Relaxed surfaces of BaMoO3 (Pm-3m)

Miller indices refer to the conventional cell with roughly a = 4.0 Å. A slab's termination, or an adsorbate's site, needn't be the most stable one. Unless it was free, the lattice is the bulk crystal's, which may come from another functional.

A (100) slab (6 Ba, 6 Mo and 18 O atoms), relaxed in r2SCAN with the first 10 atoms held:
30
Lattice="5.7614 0 0 0 5.7614 0 0 0 25.8373" pbc="T T F"
Ba 0 0 11.915
O 2.881 0 11.915
O 0 2.881 11.915
Ba 2.881 2.881 11.915
Mo 2.881 0 13.922
O 1.44 1.44 13.922
O 4.321 1.44 13.922
Mo 0 2.881 13.922
O 1.44 4.321 13.922
O 4.321 4.321 13.922
O 2.881 0 7.899
O 0 2.881 7.899
Ba 0 0 8.006
Ba 2.881 2.881 8.006
Mo 2.881 0 9.883
O 1.44 1.44 9.876
O 4.321 1.44 9.876
Mo 0 2.881 9.883
O 1.44 4.321 9.876
O 4.321 4.321 9.876
O 2.881 0 15.921
O 0 2.881 15.921
Ba 0 0 16.023
Ba 2.881 2.881 16.023
Mo 2.881 0 17.888
O 1.44 1.44 17.94
O 4.321 1.44 17.94
Mo 0 2.881 17.888
O 1.44 4.321 17.94
O 4.321 4.321 17.94

A (211) slab (8 Ba, 8 Mo and 24 O atoms), relaxed in r2SCAN with the first 12 atoms held:
40
Lattice="5.7614 0 0 0 7.0224 0 0 0 28.976" pbc="T T F"
O 1.44 6.92 12.841
O 4.321 6.92 12.841
O 0 2.227 13.665
Ba 2.881 2.227 13.665
Mo 2.881 5.739 13.665
O 1.44 4.557 14.488
O 4.321 4.557 14.488
Mo 0 3.375 15.311
Ba 0 6.886 15.311
O 2.881 6.886 15.311
O 1.44 2.194 16.135
O 4.321 2.194 16.135
O 0.002 6.742 7.392
Ba 0.001 2.248 8.712
Mo 0 5.716 8.801
O 2.883 2.182 8.881
O 1.441 4.598 9.461
O 4.32 4.597 9.461
Mo 2.881 3.404 10.291
O 5.76 6.949 10.322
Ba 2.881 6.953 10.431
O 1.427 2.274 11.187
O 4.335 2.275 11.188
Mo 0 1.088 12.043
O 2.88 4.607 11.99
Ba 0 4.561 12.078
Mo 2.881 1.004 16.933
Ba 2.881 4.553 16.898
O 5.761 4.508 16.986
O 1.454 6.838 17.789
O 4.308 6.84 17.789
Ba 0 2.161 18.545
O 2.879 2.165 18.654
Mo 0 5.71 18.685
O 1.44 4.516 19.515
O 4.322 4.516 19.514
O 0.001 6.931 20.095
Mo 2.88 3.399 20.175
Ba 2.882 6.866 20.265
O 2.882 2.373 21.585

A (210) slab (12 Ba, 12 Mo and 36 O atoms, net moment 1.2 μB), relaxed in r2SCAN with the first 24 atoms held:
60
Lattice="8.1479 0 0 0 9.0834 0 0 0 26.6043" pbc="T T F"
Ba 0 1.775 11.501
Ba 4.074 1.775 11.501
O 2.037 6.316 11.501
O 6.111 6.316 11.501
O 0 4.489 12.402
Mo 2.037 4.489 12.402
O 4.074 4.489 12.402
Mo 6.111 4.489 12.402
O 2.037 9.031 12.402
O 6.111 9.031 12.402
O 2.037 2.662 13.302
O 6.111 2.662 13.302
Ba 0 7.204 13.302
Ba 4.074 7.204 13.302
O 0 0.835 14.203
Mo 2.037 0.835 14.203
O 4.074 0.835 14.203
Mo 6.111 0.835 14.203
O 2.037 5.376 14.203
O 6.111 5.376 14.203
Ba 0 3.549 15.103
Ba 4.074 3.549 15.103
O 2.037 8.091 15.103
O 6.111 8.091 15.103
O 6.197 4.012 7.752
Ba 8.14 8.839 8.021
O 0.145 2.488 8.856
O 4.027 2.693 8.915
Mo 6.033 2.688 8.891
O 1.844 7.042 8.854
O 6.228 7.261 8.922
Mo 2.087 2.461 9.056
O 2.139 0.628 9.265
Ba 4.073 5.587 9.433
O 6.11 0.862 9.612
Ba 8.093 5.397 9.652
O 2.027 3.821 10.384
Mo 2.075 8.044 10.518
O 6.136 3.547 10.594
O 4.088 8.068 10.598
Mo 6.081 8.112 10.586
O 0.003 8.189 10.587
O 2.062 1.777 16.011
O 4.077 6.218 16.017
O 0.014 6.339 16.006
Mo 2.007 6.295 16.019
Mo 6.149 6.363 16.086
O 6.101 1.503 16.22
O 2.036 4.462 16.992
Ba 4.019 9.01 16.953
Ba -0.001 8.82 17.171
O 6.213 4.695 17.339
Mo 6.161 2.863 17.548
Mo 1.959 2.636 17.713
O 8.101 2.631 17.689
O 4.219 2.836 17.748
O 2.154 7.147 17.683
O 5.918 7.365 17.75
Ba 4.066 5.568 18.583
O 2.123 1.312 18.853

A (110) slab (8 Ba, 8 Mo and 24 O atoms), relaxed in r2SCAN with the first 16 atoms held:
40
Lattice="5.7614 0 0 0 8.0298 0 0 0 27.3228" pbc="T T F"
O 0 0 12.221
Ba 2.881 0 12.221
Mo 0 2.007 12.221
O 0 4.015 12.221
Ba 2.881 4.015 12.221
Mo 0 6.022 12.221
O 1.44 2.007 13.661
O 4.321 2.007 13.661
O 1.44 6.022 13.661
O 4.321 6.022 13.661
Ba 0 0 15.102
O 2.881 0 15.102
Mo 2.881 2.007 15.102
Ba 0 4.015 15.102
O 2.881 4.015 15.102
Mo 2.881 6.022 15.102
O 1.415 2.007 8.064
O 4.346 6.022 8.064
Ba 0 0 9.268
O 2.881 0 9.336
Mo 2.715 2.007 9.305
Ba 0 4.015 9.268
O 2.881 4.015 9.336
Mo 3.047 6.022 9.305
O 4.408 2.007 10.717
O 1.353 6.022 10.717
O 1.548 2.007 10.879
O 4.213 6.022 10.879
O 4.429 2.007 16.444
O 1.332 6.022 16.444
O 1.527 2.007 16.606
O 4.234 6.022 16.606
O 0 0 17.987
Mo 5.596 2.007 18.018
O 0 4.015 17.987
Mo 0.166 6.022 18.018
Ba 2.881 0 18.055
Ba 2.881 4.015 18.055
O 4.296 2.007 19.259
O 1.465 6.022 19.259
